Relaxed structures: F-43m CdSe(111)A on R-3m Sb2Te3(0001)

4 cells of CdSe(111)A on 4 of Sb2Te3(0001), with [1-10] along [1-210]; the film is strained by −0.9% and −0.9% in the plane and +0.8% along its normal. The learned potential PET-MAD placed the film on the substrate, for up to three pairs of terminations. DFT then relaxed up to 6 Å on each side of the interface, with the rest of the substrate held and the rest of the film rigid, and the same atoms of each slab alone.

The strained slab of F-43m CdSe(111)A alone (28 Cd and 28 Se atoms), relaxed in r2SCAN+rVV10:
56
Lattice="8.5641 0 0 -4.2821 7.4168 0 0 0 35.84" pbc="T T F"
Se 1.878 1.394 6.735
Se 6.656 1.379 6.733
Cd 4.271 2.281 6.686
Se 0.002 4.68 6.728
Cd -1.969 6.297 6.684
Cd 1.982 6.281 6.684
Se 4.287 4.951 6.759
Cd 2.113 1.254 9.378
Cd 6.444 1.252 9.377
Cd 0.001 4.913 9.373
Cd 4.285 4.947 9.433
Se 4.276 0 10.292
Se 8.559 0.002 10.337
Se 2.142 3.714 10.336
Se 6.421 3.711 10.337
Cd 2.14 3.705 12.965
Cd 6.422 3.705 12.965
Cd -0.001 7.413 12.965
Cd 4.281 7.413 12.965
Se -0.001 2.469 13.879
Se 4.281 2.469 13.879
Se -2.142 6.177 13.879
Se 2.14 6.177 13.879
Cd -0.001 2.469 16.522
Cd 4.281 2.469 16.522
Cd -2.142 6.177 16.522
Cd 2.14 6.177 16.522
Se 2.14 1.233 17.436
Se 6.422 1.233 17.436
Se -0.001 4.941 17.436
Se 4.281 4.941 17.436
Cd 2.14 1.233 20.079
Cd 6.422 1.233 20.079
Cd -0.001 4.941 20.079
Cd 4.281 4.941 20.079
Se 2.14 3.705 20.992
Se 6.422 3.705 20.992
Se -0.001 7.413 20.992
Se 4.281 7.413 20.992
Cd 2.14 3.705 23.635
Cd 6.422 3.705 23.635
Cd -0.001 7.413 23.635
Cd 4.281 7.413 23.635
Se 0 2.474 24.492
Se -2.139 6.174 24.484
Se 2.137 6.174 24.488
Se 4.282 2.467 24.667
Cd 0.007 2.652 27.113
Cd -1.983 6.053 27.096
Cd 1.969 6.081 27.105
Cd 4.322 2.443 27.374
Se 2.078 1.181 28.103
Se 6.529 1.166 28.14
Se 4.273 5.012 28.099
Se -0.005 4.939 28.314
Cd -4.237 7.381 29.158

The interface (28 Cd, 24 Sb, 28 Se and 36 Te atoms), relaxed in r2SCAN+rVV10:
116
Lattice="8.5641 0 0 -4.2821 7.4168 0 0 0 67.2" pbc="T T F"
Te 0.005 0 6.731
Te 4.287 0 6.731
Te -2.136 3.709 6.731
Te 2.146 3.709 6.731
Sb 2.145 1.239 8.422
Sb 6.427 1.239 8.422
Sb 0.004 4.948 8.422
Sb 4.286 4.948 8.422
Te 0.002 2.474 10.394
Te 4.284 2.474 10.394
Te -2.139 6.183 10.394
Te 2.143 6.183 10.394
Sb 0 0 12.362
Sb 4.282 0 12.362
Sb -2.141 3.708 12.362
Sb 2.141 3.708 12.362
Te 2.141 1.236 14.063
Te 6.423 1.236 14.063
Te 0 4.944 14.063
Te 4.282 4.944 14.063
Te 0 2.472 17.092
Te 4.282 2.472 17.092
Te -2.141 6.181 17.092
Te 2.141 6.181 17.092
Sb 0 0 18.793
Sb 4.282 0 18.793
Sb -2.141 3.708 18.793
Sb 2.141 3.708 18.793
Te 2.141 1.236 20.767
Te 6.423 1.236 20.767
Te 0 4.944 20.767
Te 4.282 4.944 20.767
Sb 0 2.472 22.741
Sb 4.282 2.472 22.741
Sb -2.141 6.181 22.741
Sb 2.141 6.181 22.741
Te 0 0 24.442
Te 4.282 0 24.442
Te -2.141 3.708 24.442
Te 2.141 3.708 24.442
Te 2.141 1.236 27.471
Te 6.423 1.236 27.471
Te 0 4.944 27.471
Te 4.282 4.944 27.471
Sb 0 2.472 29.172
Sb 4.282 2.472 29.172
Sb -2.141 6.181 29.172
Sb 2.141 6.181 29.172
Te 4.272 0.045 31.11
Te 2.17 3.689 31.104
Te 6.375 3.689 31.108
Te 8.551 0.004 31.297
Sb 2.162 1.237 33.145
Sb -0.009 4.945 33.079
Sb 4.288 4.922 33.139
Sb 6.423 1.231 33.178
Te -0.003 2.581 34.787
Te -2.075 6.138 34.778
Te 2.04 6.12 34.785
Te 4.267 2.475 35.031
Se 4.264 7.402 36.658
Cd 4.263 2.448 38.03
Cd -0.022 2.261 38.19
Cd -2.326 6.255 38.19
Cd 2.284 6.256 38.187
Se -0.023 4.922 38.758
Se 2.233 1.282 39.177
Se 6.286 1.279 39.182
Se 4.258 4.791 39.173
Cd -0.017 4.9 41.524
Cd 2.143 1.203 41.786
Cd 6.386 1.202 41.791
Cd 4.264 4.876 41.783
Se 2.121 3.665 42.628
Se 6.403 3.665 42.628
Se -0.02 7.374 42.628
Se 4.262 7.374 42.628
Cd 2.121 3.665 45.271
Cd 6.403 3.665 45.271
Cd -0.02 7.374 45.271
Cd 4.262 7.374 45.271
Se -0.02 2.429 46.185
Se 4.262 2.429 46.185
Se -2.161 6.138 46.185
Se 2.121 6.138 46.185
Cd -0.02 2.429 48.828
Cd 4.262 2.429 48.828
Cd -2.161 6.138 48.828
Cd 2.121 6.138 48.828
Se 2.121 1.193 49.742
Se 6.403 1.193 49.742
Se -0.02 4.902 49.742
Se 4.262 4.902 49.742
Cd 2.121 1.193 52.385
Cd 6.403 1.193 52.385
Cd -0.02 4.901 52.385
Cd 4.262 4.901 52.385
Se 2.121 3.665 53.298
Se 6.403 3.665 53.298
Se -0.02 7.374 53.298
Se 4.262 7.374 53.298
Cd 2.128 3.671 55.933
Cd 6.408 3.683 55.943
Cd -0.026 7.37 55.943
Cd 4.283 7.372 55.942
Se -2.154 6.141 56.822
Se -0.024 2.428 56.864
Se 4.277 2.427 56.866
Se 2.129 6.155 56.868
Cd 0.414 2.676 59.452
Cd 3.858 2.675 59.459
Cd 2.133 5.662 59.458
Cd -2.145 6.145 59.473
Se 2.133 1.138 60.573
Se -0.06 4.935 60.571
Se 4.33 4.939 60.57

The strained slab of F-43m CdSe(111)A alone (28 Cd and 28 Se atoms), relaxed in r2SCAN+rVV10:
56
Lattice="8.5641 0 0 -4.2821 7.4168 0 0 0 38.4" pbc="T T F"
Se 4.261 7.364 7.081
Cd -0.019 2.172 8.673
Cd -2.376 6.252 8.67
Cd 2.331 6.253 8.672
Se -0.024 4.891 9.312
Cd 4.26 2.426 9.747
Se 2.091 1.168 9.955
Se 6.429 1.169 9.954
Se 4.259 4.933 9.96
Cd -0.027 4.88 12.156
Cd 2.112 1.17 12.565
Cd 6.398 1.171 12.564
Cd 4.255 4.883 12.569
Se 2.114 3.645 13.374
Se 6.396 3.645 13.374
Se -0.027 7.353 13.374
Se 4.255 7.353 13.374
Cd 2.114 3.645 16.017
Cd 6.396 3.645 16.017
Cd -0.027 7.353 16.017
Cd 4.255 7.353 16.017
Se -0.027 2.409 16.931
Se 4.255 2.409 16.931
Se -2.168 6.117 16.931
Se 2.114 6.117 16.931
Cd -0.027 2.409 19.574
Cd 4.255 2.409 19.574
Cd -2.168 6.117 19.574
Cd 2.114 6.117 19.574
Se 2.114 1.173 20.488
Se 6.396 1.173 20.488
Se -0.027 4.881 20.488
Se 4.255 4.881 20.488
Cd 2.114 1.173 23.131
Cd 6.396 1.173 23.131
Cd -0.027 4.881 23.131
Cd 4.255 4.881 23.131
Se 2.114 3.645 24.045
Se 6.396 3.645 24.045
Se -0.027 7.353 24.045
Se 4.255 7.353 24.045
Cd 2.12 3.651 26.679
Cd 6.4 3.663 26.689
Cd -0.033 7.35 26.689
Cd 4.275 7.351 26.688
Se -0.031 2.408 27.61
Se 4.269 2.406 27.612
Se -2.162 6.12 27.568
Se 2.121 6.134 27.614
Cd 0.407 2.656 30.198
Cd 3.851 2.655 30.205
Cd 2.126 5.641 30.204
Cd -2.152 6.124 30.219
Se 2.126 1.118 31.319
Se -0.067 4.914 31.317
Se 4.323 4.918 31.316
